Relaxed structures from a DFT study of Ni on Pt's site at the coherent twin boundary on (111) in Pt (Fm-3m)

They can include metastable forms and reference structures, such as a clean host or a free molecule. Learned potentials proposed many of the starting structures, and made any amorphous part.

A guest at one site (NiPt191, net moment 6.4 μB), relaxed in r2SCAN:
192
Lattice="8.3613 -4.8274 0 0 9.6548 0 0 0 36.4897" pbc="T T T"
Pt 5.575 -3.219 2.241
Pt 6.967 -0.804 2.24
Pt 6.97 4.024 2.239
Pt 0.001 6.436 2.241
Pt 2.788 6.434 2.239
Pt 1.395 -0.803 2.251
Pt 4.18 -0.803 2.251
Pt 0.003 1.609 2.251
Pt 2.788 1.609 2.267
Pt 5.573 1.608 2.251
Pt 1.396 4.021 2.251
Pt 4.18 4.02 2.251
Pt 2.789 -1.61 4.518
Pt 5.577 -1.61 4.52
Pt 1.395 0.804 4.547
Pt 4.181 0.804 4.548
Pt 6.97 0.802 4.52
Pt 0 3.218 4.518
Pt 2.789 3.217 4.547
Pt 5.576 3.218 4.518
Pt 8.359 3.217 4.518
Pt 1.395 5.634 4.519
Pt 4.181 5.634 4.518
Pt 6.967 5.63 4.519
Pt 4.184 -2.394 6.795
Pt 6.984 -2.425 6.793
Pt 2.784 0.019 6.831
Pt 5.589 -0.009 6.798
Pt 1.413 2.403 6.826
Pt 4.163 2.406 6.831
Pt 6.953 2.401 6.795
Pt 0.018 4.819 6.793
Pt 2.788 4.846 6.793
Pt 5.56 4.826 6.79
Pt 8.346 4.818 6.793
Pt 1.388 7.254 6.79
Pt 5.583 -3.196 9.085
Pt 1.391 -0.793 9.085
Pt 6.976 -0.809 9.085
Pt 4.144 -0.745 9.085
Pt 0.07 1.593 9.085
Ni 2.772 1.618 9.085
Pt 5.504 1.611 9.085
Pt 8.347 1.591 9.085
Pt 1.442 3.97 9.085
Pt 4.169 4.019 9.085
Pt 6.956 4.019 9.085
Pt 2.784 6.449 9.085
Pt 2.784 0.019 11.34
Pt 1.413 2.403 11.345
Pt 4.163 2.406 11.34
Pt 4.184 -2.394 11.376
Pt 6.984 -2.425 11.377
Pt 5.589 -0.009 11.373
Pt 6.953 2.401 11.376
Pt 0.018 4.819 11.377
Pt 2.788 4.846 11.377
Pt 5.56 4.826 11.381
Pt 8.346 4.818 11.377
Pt 1.388 7.254 11.381
Pt 1.395 0.804 13.623
Pt 4.181 0.804 13.622
Pt 2.789 3.217 13.623
Pt 2.789 -1.61 13.652
Pt 5.577 -1.61 13.651
Pt 6.97 0.802 13.651
Pt 0 3.218 13.652
Pt 5.576 3.218 13.652
Pt 8.359 3.217 13.652
Pt 1.395 5.634 13.652
Pt 4.181 5.634 13.652
Pt 6.967 5.63 13.652
Pt 5.575 -3.219 15.93
Pt 1.395 -0.803 15.92
Pt 4.18 -0.803 15.919
Pt 6.967 -0.804 15.931
Pt 0.003 1.609 15.919
Pt 2.788 1.609 15.903
Pt 5.573 1.608 15.919
Pt 1.396 4.021 15.919
Pt 4.18 4.02 15.92
Pt 6.97 4.024 15.932
Pt 0.001 6.436 15.93
Pt 2.788 6.434 15.932
Pt 4.181 -2.412 18.205
Pt 6.969 -2.415 18.205
Pt 0 0 18.2
Pt 2.787 0.001 18.193
Pt 5.575 0 18.199
Pt 1.395 2.413 18.193
Pt 4.18 2.413 18.193
Pt 6.967 2.412 18.205
Pt 0.002 4.827 18.205
Pt 2.787 4.828 18.2
Pt 5.573 4.827 18.205
Pt 1.393 7.242 18.205
Pt 6.967 -4.023 20.481
Pt 2.787 -1.608 20.479
Pt 5.575 -1.609 20.481
Pt 1.393 0.804 20.472
Pt 4.181 0.805 20.472
Pt 6.968 0.804 20.481
Pt 0.001 3.218 20.479
Pt 2.787 3.219 20.472
Pt 5.573 3.218 20.479
Pt 8.36 3.218 20.481
Pt 1.394 5.633 20.481
Pt 4.18 5.633 20.481
Pt 2.787 1.609 22.749
Pt 5.574 -3.218 22.757
Pt 1.393 -0.803 22.753
Pt 4.181 -0.803 22.753
Pt 6.969 -0.805 22.756
Pt 0.001 1.608 22.753
Pt 5.573 1.608 22.753
Pt 1.394 4.023 22.753
Pt 4.179 4.023 22.753
Pt 6.966 4.022 22.756
Pt 0 6.437 22.757
Pt 2.787 6.438 22.756
Pt 4.18 -2.413 25.028
Pt 6.968 -2.414 25.028
Pt 0 0 25.027
Pt 2.787 0.001 25.025
Pt 5.574 0 25.027
Pt 1.394 2.413 25.025
Pt 4.18 2.413 25.025
Pt 6.967 2.413 25.028
Pt 0.001 4.827 25.028
Pt 2.787 4.828 25.027
Pt 5.573 4.827 25.028
Pt 1.393 7.242 25.028
Pt 6.968 -4.023 27.33
Pt 2.787 -1.609 27.33
Pt 5.574 -1.609 27.33
Pt 1.393 0.805 27.33
Pt 4.181 0.805 27.33
Pt 6.967 0.805 27.33
Pt 0 3.218 27.33
Pt 2.787 3.218 27.33
Pt 5.574 3.218 27.33
Pt 1.393 5.632 27.33
Pt 4.181 5.632 27.33
Pt 0 8.046 27.33
Pt 4.18 -2.413 29.632
Pt 6.968 -2.414 29.632
Pt 0 0 29.633
Pt 2.787 0.001 29.635
Pt 5.574 0 29.633
Pt 1.394 2.413 29.635
Pt 4.18 2.413 29.635
Pt 6.967 2.413 29.632
Pt 0.001 4.827 29.632
Pt 2.787 4.828 29.633
Pt 5.573 4.827 29.632
Pt 1.393 7.242 29.632
Pt 5.574 -3.218 31.903
Pt 1.393 -0.803 31.907
Pt 4.181 -0.803 31.907
Pt 6.969 -0.805 31.904
Pt 0.001 1.608 31.907
Pt 2.787 1.609 31.911
Pt 5.573 1.608 31.907
Pt 1.394 4.023 31.907
Pt 4.179 4.023 31.907
Pt 6.966 4.022 31.904
Pt 0 6.437 31.903
Pt 2.787 6.438 31.904
Pt 6.967 -4.023 34.179
Pt 2.787 -1.608 34.182
Pt 5.575 -1.609 34.179
Pt 1.393 0.804 34.188
Pt 4.181 0.805 34.189
Pt 6.968 0.804 34.179
Pt 0.001 3.218 34.182
Pt 2.787 3.219 34.188
Pt 5.573 3.218 34.182
Pt 8.36 3.218 34.179
Pt 1.394 5.633 34.179
Pt 4.18 5.633 34.179
Pt 4.181 -2.412 36.456
Pt 6.969 -2.415 36.456
Pt 0 0 36.46
Pt 2.787 0.001 36.467
Pt 5.575 0 36.461
Pt 1.395 2.413 36.467
Pt 4.18 2.413 36.467
Pt 6.967 2.412 36.456
Pt 0.002 4.827 36.456
Pt 2.787 4.828 36.46
Pt 5.573 4.827 36.455
Pt 1.393 7.242 36.455

A guest at one site (NiPt191, net moment 6.8 μB), relaxed in r2SCAN:
192
Lattice="8.3613 -4.8274 0 0 9.6548 0 0 0 36.4897" pbc="T T T"
Pt 0 0 -0.004
Pt 5.578 -3.221 2.25
Pt 4.185 -0.81 2.245
Pt 6.97 -0.798 2.245
Pt 2.783 1.607 2.25
Pt 5.568 1.608 2.245
Pt 1.392 4.029 2.245
Pt 4.176 4.018 2.245
Pt 0 6.441 2.25
Pt 2.794 6.435 2.245
Pt 1.394 -0.805 2.278
Pt 0 1.609 2.278
Pt 6.968 4.023 2.278
Pt 2.804 -1.619 4.523
Pt 5.598 -1.619 4.522
Pt 4.16 0.789 4.522
Pt 6.965 0.83 4.522
Pt 0 3.237 4.523
Pt 2.764 3.208 4.522
Pt 5.558 3.209 4.523
Pt 4.201 5.617 4.522
Pt 1.397 5.657 4.522
Pt 6.997 -4.039 4.576
Pt 1.365 0.788 4.576
Pt 0 8.079 4.576
Pt 4.187 -2.417 6.781
Pt 6.985 -2.437 6.787
Ni 0 0 6.808
Pt 2.759 -0.003 6.787
Pt 5.574 0 6.776
Pt 1.377 2.391 6.787
Pt 4.175 2.41 6.781
Pt 6.979 2.44 6.787
Pt 0 4.834 6.781
Pt 2.787 4.827 6.776
Pt 5.603 4.824 6.787
Pt 1.382 7.267 6.787
Pt 1.378 -0.795 9.036
Pt 0 1.591 9.036
Pt 6.984 4.032 9.036
Pt 5.562 -3.211 9.078
Pt 4.167 -0.791 9.071
Pt 6.963 -0.823 9.071
Pt 2.799 1.616 9.078
Pt 5.592 1.614 9.071
Pt 1.398 4.004 9.071
Pt 4.194 4.036 9.071
Pt 0 6.422 9.078
Pt 2.769 6.442 9.071
Pt 4.178 -2.412 11.373
Pt 6.969 -2.418 11.371
Pt 0 0 11.354
Pt 2.783 0.001 11.371
Pt 5.574 0 11.374
Pt 1.393 2.41 11.371
Pt 4.183 2.415 11.373
Pt 6.971 2.417 11.371
Pt 0 4.824 11.373
Pt 2.787 4.827 11.374
Pt 5.578 4.829 11.371
Pt 1.39 7.244 11.371
Pt 6.968 -4.023 13.641
Pt 2.787 -1.609 13.644
Pt 5.573 -1.609 13.65
Pt 1.393 0.804 13.641
Pt 4.181 0.805 13.65
Pt 6.968 0.803 13.65
Pt 0 3.219 13.644
Pt 2.788 3.219 13.65
Pt 5.574 3.218 13.644
Pt 1.393 5.631 13.65
Pt 4.18 5.633 13.65
Pt 0 8.046 13.641
Pt 5.574 -3.218 15.924
Pt 1.393 -0.804 15.919
Pt 4.18 -0.805 15.925
Pt 6.968 -0.805 15.925
Pt 0 1.609 15.919
Pt 2.787 1.609 15.924
Pt 5.574 1.61 15.925
Pt 1.393 4.022 15.925
Pt 4.181 4.023 15.925
Pt 6.968 4.023 15.919
Pt 0 6.437 15.924
Pt 2.787 6.437 15.925
Pt 4.181 -2.414 18.203
Pt 6.968 -2.414 18.2
Pt 0 0 18.198
Pt 2.787 -0.001 18.2
Pt 5.574 0 18.203
Pt 1.393 2.414 18.2
Pt 4.18 2.413 18.203
Pt 6.967 2.414 18.2
Pt 0 4.828 18.203
Pt 2.787 4.827 18.203
Pt 5.574 4.827 18.2
Pt 1.394 7.242 18.2
Pt 6.968 -4.023 20.478
Pt 2.787 -1.609 20.479
Pt 5.575 -1.609 20.48
Pt 1.393 0.804 20.478
Pt 4.18 0.804 20.48
Pt 6.968 0.805 20.48
Pt 0 3.218 20.479
Pt 2.787 3.218 20.48
Pt 5.574 3.218 20.479
Pt 1.394 5.632 20.48
Pt 4.181 5.632 20.48
Pt 0 8.046 20.478
Pt 5.575 -3.218 22.755
Pt 1.393 -0.804 22.755
Pt 4.18 -0.805 22.756
Pt 6.968 -0.805 22.756
Pt 0 1.609 22.755
Pt 2.787 1.609 22.755
Pt 5.574 1.609 22.756
Pt 1.393 4.023 22.756
Pt 4.181 4.023 22.756
Pt 6.968 4.023 22.755
Pt 0 6.437 22.755
Pt 2.787 6.437 22.756
Pt 4.181 -2.414 25.028
Pt 6.968 -2.414 25.029
Pt 0 0 25.03
Pt 2.786 0 25.029
Pt 5.574 0 25.028
Pt 1.393 2.413 25.029
Pt 4.181 2.414 25.028
Pt 6.968 2.414 25.029
Pt 0 4.827 25.028
Pt 2.787 4.827 25.028
Pt 5.575 4.827 25.029
Pt 1.393 7.242 25.029
Pt 6.967 -4.023 27.334
Pt 2.787 -1.609 27.333
Pt 5.574 -1.609 27.331
Pt 1.394 0.805 27.334
Pt 4.181 0.805 27.331
Pt 6.968 0.804 27.331
Pt 0 3.218 27.333
Pt 2.787 3.218 27.331
Pt 5.574 3.218 27.333
Pt 1.394 5.632 27.331
Pt 4.18 5.632 27.331
Pt 0 8.045 27.334
Pt 4.182 -2.415 29.634
Pt 6.969 -2.414 29.637
Pt 0 0 29.641
Pt 2.786 -0.001 29.637
Pt 5.574 0 29.632
Pt 1.392 2.413 29.637
Pt 4.179 2.413 29.634
Pt 6.967 2.415 29.637
Pt 0 4.829 29.634
Pt 2.787 4.827 29.632
Pt 5.575 4.827 29.637
Pt 1.394 7.242 29.637
Pt 5.575 -3.219 31.908
Pt 1.394 -0.805 31.915
Pt 4.181 -0.805 31.906
Pt 6.968 -0.804 31.906
Pt 0 1.609 31.915
Pt 2.786 1.609 31.908
Pt 5.573 1.609 31.906
Pt 1.393 4.023 31.906
Pt 4.18 4.022 31.906
Pt 6.967 4.023 31.915
Pt 0 6.438 31.908
Pt 2.788 6.436 31.906
Pt 6.969 -4.024 34.192
Pt 2.787 -1.609 34.185
Pt 5.576 -1.61 34.181
Pt 1.392 0.804 34.192
Pt 4.18 0.803 34.181
Pt 6.967 0.806 34.181
Pt 0 3.218 34.185
Pt 2.786 3.218 34.181
Pt 5.574 3.218 34.185
Pt 1.394 5.633 34.181
Pt 4.182 5.631 34.181
Pt 0 8.047 34.192
Pt 4.179 -2.413 36.454
Pt 6.969 -2.416 36.467
Pt 2.784 0 36.467
Pt 5.574 0 36.457
Pt 1.392 2.411 36.467
Pt 4.182 2.415 36.454
Pt 6.969 2.416 36.467
Pt 0 4.826 36.454
Pt 2.787 4.827 36.457
Pt 5.577 4.828 36.467
Pt 1.392 7.243 36.467

A guest at one site (NiPt191, net moment 6.8 μB), relaxed in r2SCAN:
192
Lattice="8.3613 -4.8274 0 0 9.6548 0 0 0 36.4897" pbc="T T T"
Pt 0 0 -0.001
Pt 2.787 0 -0.001
Pt 1.394 2.414 -0.001
Pt 4.196 -0.813 2.247
Pt 6.989 -0.813 2.249
Pt 5.556 1.595 2.249
Pt 8.358 1.632 2.249
Pt 1.394 4.04 2.247
Pt 4.16 4.014 2.249
Pt 6.953 4.014 2.247
Pt 5.592 6.423 2.249
Pt 2.79 6.459 2.249
Pt 1.394 -0.774 2.296
Pt 0.027 1.594 2.296
Pt 2.76 1.594 2.296
Pt 6.996 -4.023 4.513
Pt 2.773 -1.584 4.513
Pt 5.574 -1.609 4.514
Ni 1.394 0.805 4.519
Pt 4.152 0.805 4.513
Pt 6.968 0.805 4.514
Pt 0.014 3.193 4.513
Pt 2.773 3.193 4.513
Pt 5.574 3.218 4.514
Pt 1.394 5.632 4.514
Pt 4.181 5.632 4.514
Pt 0.014 8.07 4.513
Pt 0.027 0.016 6.728
Pt 2.76 0.016 6.728
Pt 1.394 2.383 6.728
Pt 6.954 -2.405 6.776
Pt 5.557 0.013 6.774
Pt 8.358 -0.022 6.774
Pt 4.195 2.422 6.776
Pt 6.988 2.422 6.774
Pt 2.79 4.805 6.774
Pt 5.592 4.841 6.774
Pt 1.394 7.225 6.776
Pt 4.16 7.25 6.774
Pt 1.394 -0.802 9.049
Pt 0.002 1.608 9.049
Pt 2.785 1.608 9.049
Pt 4.188 -0.809 9.076
Pt 6.97 -0.805 9.079
Pt 5.573 1.607 9.079
Pt 8.36 1.611 9.079
Pt 1.394 4.031 9.076
Pt 4.179 4.023 9.079
Pt 6.96 4.019 9.076
Pt 2.788 6.438 9.079
Pt 5.575 6.435 9.079
Pt 4.182 -2.414 11.382
Pt 6.972 -2.416 11.375
Pt 0.001 0.001 11.364
Pt 2.786 0.001 11.364
Pt 5.575 -0.001 11.382
Pt 1.394 2.412 11.364
Pt 4.176 2.411 11.375
Pt 6.966 2.413 11.382
Pt 0.001 4.829 11.382
Pt 2.786 4.829 11.382
Pt 5.573 4.826 11.382
Pt 1.394 7.246 11.375
Pt 6.969 -4.024 13.648
Pt 2.787 -1.608 13.648
Pt 1.394 0.805 13.64
Pt 4.179 0.804 13.648
Pt 0.001 3.218 13.648
Pt 2.786 3.218 13.648
Pt 0 8.047 13.648
Pt 5.576 -1.61 13.654
Pt 6.968 0.805 13.654
Pt 5.572 3.217 13.654
Pt 1.394 5.634 13.654
Pt 4.181 5.632 13.654
Pt 5.575 -3.218 15.927
Pt 1.394 -0.804 15.923
Pt 4.18 -0.804 15.925
Pt 6.968 -0.805 15.927
Pt 0.001 1.609 15.923
Pt 2.786 1.609 15.923
Pt 5.574 1.609 15.927
Pt 1.394 4.022 15.925
Pt 4.18 4.023 15.927
Pt 6.969 4.023 15.925
Pt 0 6.437 15.927
Pt 2.787 6.437 15.927
Pt 4.181 -2.414 18.204
Pt 6.968 -2.414 18.204
Pt 0 0 18.202
Pt 2.787 0 18.202
Pt 5.574 0 18.204
Pt 1.394 2.413 18.202
Pt 4.18 2.413 18.204
Pt 6.968 2.414 18.204
Pt 0 4.827 18.204
Pt 2.787 4.827 18.204
Pt 5.574 4.827 18.204
Pt 1.394 7.242 18.204
Pt 6.968 -4.023 20.481
Pt 2.787 -1.609 20.481
Pt 5.575 -1.609 20.482
Pt 1.394 0.805 20.481
Pt 4.18 0.804 20.481
Pt 6.968 0.805 20.482
Pt 0 3.218 20.481
Pt 2.787 3.218 20.481
Pt 5.574 3.218 20.482
Pt 1.394 5.632 20.482
Pt 4.181 5.632 20.482
Pt 0 8.046 20.481
Pt 5.574 -3.218 22.758
Pt 1.394 -0.804 22.758
Pt 4.181 -0.805 22.758
Pt 6.968 -0.805 22.758
Pt 0 1.609 22.758
Pt 2.787 1.609 22.758
Pt 5.574 1.609 22.758
Pt 1.394 4.023 22.758
Pt 4.18 4.023 22.758
Pt 6.968 4.023 22.758
Pt 0 6.437 22.758
Pt 2.787 6.437 22.758
Pt 4.18 -2.413 25.03
Pt 6.968 -2.414 25.031
Pt 0 0 25.032
Pt 2.787 0 25.032
Pt 5.574 0 25.03
Pt 1.394 2.413 25.032
Pt 4.18 2.413 25.031
Pt 6.968 2.414 25.03
Pt 0 4.827 25.03
Pt 2.787 4.827 25.03
Pt 5.575 4.827 25.03
Pt 1.394 7.242 25.031
Pt 6.968 -4.023 27.335
Pt 2.787 -1.609 27.335
Pt 5.575 -1.61 27.332
Pt 1.394 0.805 27.339
Pt 4.18 0.804 27.335
Pt 6.968 0.805 27.331
Pt 0.001 3.218 27.335
Pt 2.787 3.218 27.335
Pt 5.573 3.218 27.332
Pt 1.394 5.633 27.332
Pt 4.181 5.632 27.331
Pt 0 8.046 27.335
Pt 4.181 -2.414 29.635
Pt 6.968 -2.414 29.637
Pt 0 0 29.643
Pt 2.787 0 29.643
Pt 5.574 -0.001 29.635
Pt 1.394 2.414 29.643
Pt 4.18 2.413 29.637
Pt 6.967 2.414 29.635
Pt 0 4.828 29.635
Pt 2.787 4.828 29.635
Pt 5.574 4.827 29.635
Pt 1.394 7.242 29.637
Pt 5.575 -3.219 31.907
Pt 1.394 -0.803 31.917
Pt 4.181 -0.804 31.911
Pt 6.969 -0.805 31.907
Pt 0.001 1.608 31.917
Pt 2.786 1.608 31.917
Pt 5.573 1.608 31.907
Pt 1.394 4.023 31.911
Pt 4.179 4.022 31.907
Pt 6.968 4.023 31.911
Pt 0 6.438 31.907
Pt 2.787 6.438 31.907
Pt 6.97 -4.023 34.19
Pt 2.786 -1.607 34.19
Pt 5.573 -1.608 34.178
Pt 1.394 0.805 34.207
Pt 4.178 0.804 34.19
Pt 6.968 0.805 34.181
Pt 0.001 3.216 34.19
Pt 2.786 3.216 34.19
Pt 5.575 3.219 34.178
Pt 1.394 5.631 34.178
Pt 4.181 5.632 34.181
Pt 0.001 8.048 34.19
Pt 4.186 -2.415 36.459
Pt 6.971 -2.415 36.462
Pt 5.578 -0.004 36.459
Pt 4.178 2.412 36.462
Pt 6.962 2.412 36.459
Pt 0.002 4.833 36.459
Pt 2.785 4.833 36.459
Pt 5.57 4.823 36.459
Pt 1.394 7.244 36.462

A guest at one site (NiPt191, net moment 6.7 μB), relaxed in r2SCAN:
192
Lattice="8.3613 -4.8274 0 0 9.6548 0 0 0 36.4897" pbc="T T T"
Pt 2.787 0.031 0.02
Pt 1.42 2.398 0.02
Pt 4.154 2.398 0.02
Pt 5.574 -3.218 2.239
Pt 1.408 -0.78 2.239
Pt 4.166 -0.78 2.239
Pt 6.967 -0.804 2.239
Pt 0.028 1.61 2.239
Ni 2.787 1.609 2.237
Pt 5.546 1.61 2.239
Pt 1.407 3.998 2.239
Pt 4.167 3.998 2.239
Pt 6.969 4.023 2.239
Pt 0 6.437 2.239
Pt 2.787 6.436 2.239
Pt 6.987 -4.008 4.504
Pt 5.552 -1.6 4.504
Pt 8.346 -1.6 4.505
Pt 1.421 0.821 4.455
Pt 4.153 0.821 4.455
Pt 6.949 0.819 4.504
Pt 2.787 3.186 4.455
Pt 5.59 3.227 4.505
Pt 1.391 5.608 4.504
Pt 4.184 5.608 4.504
Pt 2.787 8.028 4.505
Pt 0.022 8.055 4.504
Pt 2.787 0 6.749
Pt 1.393 2.414 6.749
Pt 4.181 2.414 6.749
Pt 6.963 -2.408 6.777
Pt 0.005 0.003 6.774
Pt 5.569 0.003 6.774
Pt 8.354 0.002 6.777
Pt 6.973 2.419 6.777
Pt 2.787 4.821 6.774
Pt 5.581 4.829 6.777
Pt 1.396 7.234 6.777
Pt 4.179 7.234 6.777
Pt 5.574 -3.218 9.08
Pt 1.392 -0.801 9.072
Pt 4.183 -0.801 9.072
Pt 6.974 -0.808 9.084
Pt 0.002 1.606 9.072
Pt 2.787 1.609 9.055
Pt 5.572 1.606 9.072
Pt 1.397 4.023 9.072
Pt 4.177 4.023 9.072
Pt 6.962 4.019 9.084
Pt 0 6.437 9.08
Pt 2.787 6.444 9.084
Pt 4.181 -2.411 11.381
Pt 6.97 -2.415 11.381
Pt -0.001 0 11.38
Pt 2.787 0.002 11.372
Pt 5.575 0 11.38
Pt 1.395 2.413 11.372
Pt 4.179 2.413 11.372
Pt 6.966 2.412 11.381
Pt 0.002 4.827 11.381
Pt 2.787 4.828 11.38
Pt 5.572 4.827 11.381
Pt 1.393 7.244 11.381
Pt 1.394 0.805 13.649
Pt 4.18 0.805 13.649
Pt 2.787 3.217 13.649
Pt 6.968 -4.023 13.653
Pt 2.787 -1.608 13.652
Pt 5.574 -1.609 13.653
Pt 6.967 0.805 13.653
Pt 0.001 3.218 13.652
Pt 5.574 3.218 13.652
Pt 1.394 5.631 13.653
Pt 4.181 5.631 13.653
Pt 0 8.046 13.653
Pt 5.574 -3.218 15.928
Pt 1.394 -0.804 15.928
Pt 4.18 -0.804 15.928
Pt 6.968 -0.805 15.928
Pt 0 1.609 15.928
Pt 2.787 1.609 15.926
Pt 5.574 1.609 15.928
Pt 1.394 4.022 15.928
Pt 4.18 4.022 15.928
Pt 6.968 4.023 15.928
Pt 0 6.437 15.928
Pt 2.787 6.436 15.928
Pt 4.181 -2.414 18.206
Pt 6.968 -2.414 18.206
Pt 0 0 18.206
Pt 2.787 0 18.205
Pt 5.574 0 18.206
Pt 1.394 2.414 18.205
Pt 4.181 2.414 18.205
Pt 6.968 2.414 18.206
Pt 0 4.827 18.206
Pt 2.787 4.827 18.206
Pt 5.574 4.827 18.206
Pt 1.393 7.241 18.206
Pt 6.968 -4.023 20.483
Pt 2.787 -1.609 20.484
Pt 5.574 -1.609 20.483
Pt 1.394 0.805 20.484
Pt 4.18 0.805 20.484
Pt 6.968 0.804 20.483
Pt 0 3.218 20.484
Pt 2.787 3.218 20.484
Pt 5.574 3.218 20.484
Pt 1.394 5.632 20.483
Pt 4.181 5.632 20.483
Pt 0 8.046 20.483
Pt 5.574 -3.218 22.759
Pt 1.394 -0.804 22.76
Pt 4.18 -0.804 22.76
Pt 6.968 -0.805 22.759
Pt 0 1.609 22.76
Pt 2.787 1.609 22.762
Pt 5.574 1.609 22.76
Pt 1.394 4.022 22.76
Pt 4.18 4.022 22.76
Pt 6.968 4.023 22.759
Pt 0 6.437 22.759
Pt 2.787 6.436 22.759
Pt 4.18 -2.414 25.031
Pt 6.968 -2.413 25.031
Pt 0.001 0.001 25.033
Pt 2.787 0.001 25.036
Pt 5.573 0.001 25.033
Pt 1.394 2.413 25.036
Pt 4.18 2.413 25.036
Pt 6.968 2.414 25.031
Pt 0 4.827 25.031
Pt 2.787 4.826 25.033
Pt 5.575 4.827 25.031
Pt 1.394 7.241 25.031
Pt 6.968 -4.023 27.333
Pt 2.787 -1.609 27.335
Pt 5.574 -1.609 27.333
Pt 1.393 0.804 27.342
Pt 4.181 0.804 27.342
Pt 6.968 0.805 27.333
Pt 0 3.218 27.335
Pt 2.787 3.219 27.342
Pt 5.574 3.218 27.335
Pt 1.394 5.632 27.333
Pt 4.181 5.632 27.333
Pt 0 8.046 27.333
Pt 4.181 -2.412 29.636
Pt 6.969 -2.415 29.636
Pt 0 0 29.64
Pt 2.787 0.001 29.646
Pt 5.574 0 29.64
Pt 1.395 2.413 29.646
Pt 4.179 2.413 29.646
Pt 6.967 2.413 29.636
Pt 0.001 4.827 29.636
Pt 2.787 4.827 29.64
Pt 5.573 4.827 29.636
Pt 1.393 7.243 29.636
Pt 5.574 -3.218 31.907
Pt 1.395 -0.802 31.916
Pt 4.179 -0.802 31.916
Pt 6.966 -0.804 31.904
Pt 0.003 1.609 31.916
Pt 2.787 1.609 31.933
Pt 5.572 1.609 31.916
Pt 1.395 4.021 31.916
Pt 4.179 4.021 31.916
Pt 6.969 4.024 31.904
Pt 0 6.437 31.907
Pt 2.787 6.435 31.904
Pt 2.787 -1.605 34.187
Pt 5.58 -1.611 34.183
Pt 1.393 0.804 34.212
Pt 4.181 0.804 34.212
Pt 6.972 0.8 34.183
Pt 0.003 3.216 34.187
Pt 2.787 3.219 34.212
Pt 5.571 3.216 34.187
Pt 8.355 3.217 34.183
Pt 1.395 5.638 34.183
Pt 4.179 5.638 34.183
Pt 6.963 5.627 34.183
Pt 4.184 -2.391 36.463
Pt 6.986 -2.427 36.463
Pt 5.589 -0.009 36.461
Pt 6.95 2.4 36.463
Pt 0.021 4.819 36.463
Pt 2.787 4.845 36.461
Pt 5.553 4.819 36.463
Pt 8.346 4.819 36.461
Pt 1.391 7.263 36.463
